Relaxed crystal structures

CaAg4Al8Si (P4mm), relaxed in r2SCAN:
{"group": "P4mm", "cell": {"a": 4.251, "c": 14.594}, "sites": [["Ca", "1a", 0, 0, 0], ["Ag", "1a", 0, 0, 0.2857], ["Ag", "1a", 0, 0, 0.7015], ["Ag", "1b", 0.5, 0.5, 0.4939], ["Ag", "1b", 0.5, 0.5, 0.9133], ["Al", "2c", 0.5, 0, 0.1855], ["Al", "2c", 0.5, 0, 0.3893], ["Al", "2c", 0.5, 0, 0.5994], ["Al", "2c", 0.5, 0, 0.8067], ["Si", "1b", 0.5, 0.5, 0.0832]]}

Na2AgAl4Si2 (I4/mmm), relaxed in r2SCAN:
{"group": "I4/mmm", "cell": {"a": 4.094, "c": 21.288}, "sites": [["Ag", "2a", 0, 0, 0], ["Al", "8g", 0, 0.5, 0.0765], ["Si", "4e", 0, 0, 0.3508], ["Na", "4e", 0, 0, 0.2023]]}

Na2AgAl4Ge2 (I4/mmm), relaxed in r2SCAN:
{"group": "I4/mmm", "cell": {"a": 4.13, "c": 21.248}, "sites": [["Ag", "2a", 0, 0, 0], ["Al", "8g", 0, 0.5, 0.0754], ["Ge", "4e", 0, 0, 0.3491], ["Na", "4e", 0, 0, 0.2012]]}

NaAgAl3Si (P4/nmm), relaxed in r2SCAN:
{"group": "P4/nmm", "origin": 2, "cell": {"a": 4.156, "c": 13.594}, "sites": [["Al", "2a", 0.75, 0.25, 0], ["Ag", "2c", 0.25, 0.25, 0.1148], ["Al", "4f", 0.75, 0.25, 0.23], ["Si", "2c", 0.25, 0.25, 0.6568], ["Na", "2c", 0.25, 0.25, 0.4255]]}

SrAgAl4Si2 (R-3m), relaxed in r2SCAN:
{"group": "R-3m", "cell": {"a": 4.194, "c": 33.139}, "sites": [["Ag", "3a", 0, 0, 0], ["Sr", "3b", 0, 0, 0.5], ["Al", "6c", 0, 0, 0.3057], ["Al", "6c", 0, 0, 0.0801], ["Si", "6c", 0, 0, 0.2292]]}

Na2AgAl4Si2 (P4/nmm), relaxed in r2SCAN:
{"group": "P4/nmm", "origin": 2, "cell": {"a": 4.145, "c": 20.883}, "sites": [["Al", "2a", 0.75, 0.25, 0], ["Ag", "2c", 0.25, 0.25, 0.0749], ["Al", "4f", 0.75, 0.25, 0.1501], ["Si", "2c", 0.25, 0.25, 0.7763], ["Na", "2c", 0.25, 0.25, 0.2778], ["Si", "2c", 0.25, 0.25, 0.4276], ["Na", "2c", 0.25, 0.25, 0.6258], ["Al", "2b", 0.75, 0.25, 0.5]]}

Na4Ag3Al10Si4 (I4/mmm), relaxed in r2SCAN:
{"group": "I4/mmm", "cell": {"a": 4.124, "c": 48.537}, "sites": [["Ag", "2a", 0, 0, 0], ["Al", "8g", 0, 0.5, 0.0331], ["Si", "4e", 0, 0, 0.435], ["Na", "4e", 0, 0, 0.0883], ["Si", "4e", 0, 0, 0.1529], ["Na", "4e", 0, 0, 0.37], ["Al", "8g", 0, 0.5, 0.1848], ["Ag", "4e", 0, 0, 0.2826], ["Al", "4d", 0, 0.5, 0.25]]}

NaAgAl3Si (P4/nmm), relaxed in r2SCAN:
{"group": "P4/nmm", "origin": 2, "cell": {"a": 4.166, "c": 27.087}, "sites": [["Al", "2a", 0.75, 0.25, 0], ["Ag", "2c", 0.25, 0.25, 0.0579], ["Al", "4f", 0.75, 0.25, 0.1151], ["Ag", "2c", 0.25, 0.25, 0.8269], ["Al", "4f", 0.75, 0.25, 0.2309], ["Si", "2c", 0.25, 0.25, 0.2876], ["Na", "2c", 0.25, 0.25, 0.6708], ["Na", "2c", 0.25, 0.25, 0.4034], ["Si", "2c", 0.25, 0.25, 0.5555], ["Al", "2b", 0.75, 0.25, 0.5]]}

Na4Ag3Al10Si4 (Cmmm), relaxed in r2SCAN:
{"group": "Cmmm", "cell": {"a": 4.054, "b": 49.066, "c": 4.02}, "sites": [["Ag", "2a", 0, 0, 0], ["Al", "4j", 0, 0.034, 0.5], ["Al", "4i", 0, 0.4662, 0], ["Si", "4j", 0, 0.4342, 0.5], ["Na", "4i", 0, 0.0895, 0], ["Na", "4j", 0, 0.3692, 0.5], ["Si", "4i", 0, 0.1542, 0], ["Al", "4j", 0, 0.1872, 0.5], ["Al", "4i", 0, 0.3128, 0], ["Ag", "4j", 0, 0.2746, 0.5], ["Al", "4i", 0, 0.2313, 0]]}

Na4Ag3Al10Si4 (P4/nmm), relaxed in r2SCAN:
{"group": "P4/nmm", "origin": 2, "cell": {"a": 4.115, "c": 47.325}, "sites": [["Al", "2c", 0.25, 0.25, 0.0001], ["Al", "4f", 0.75, 0.25, 0.0418], ["Ag", "2c", 0.25, 0.25, 0.0814], ["Ag", "2c", 0.25, 0.25, 0.9152], ["Al", "4f", 0.75, 0.25, 0.1233], ["Ag", "2c", 0.25, 0.25, 0.1577], ["Al", "4f", 0.75, 0.25, 0.191], ["Si", "2c", 0.25, 0.25, 0.7769], ["Na", "2c", 0.25, 0.25, 0.2473], ["Na", "2c", 0.25, 0.25, 0.71], ["Si", "2c", 0.25, 0.25, 0.3133], ["Al", "4f", 0.75, 0.25, 0.3455], ["Si", "2c", 0.25, 0.25, 0.6224], ["Na", "2c", 0.25, 0.25, 0.4015], ["Na", "2c", 0.25, 0.25, 0.556], ["Si", "2c", 0.25, 0.25, 0.4678], ["Al", "2b", 0.75, 0.25, 0.5]]}
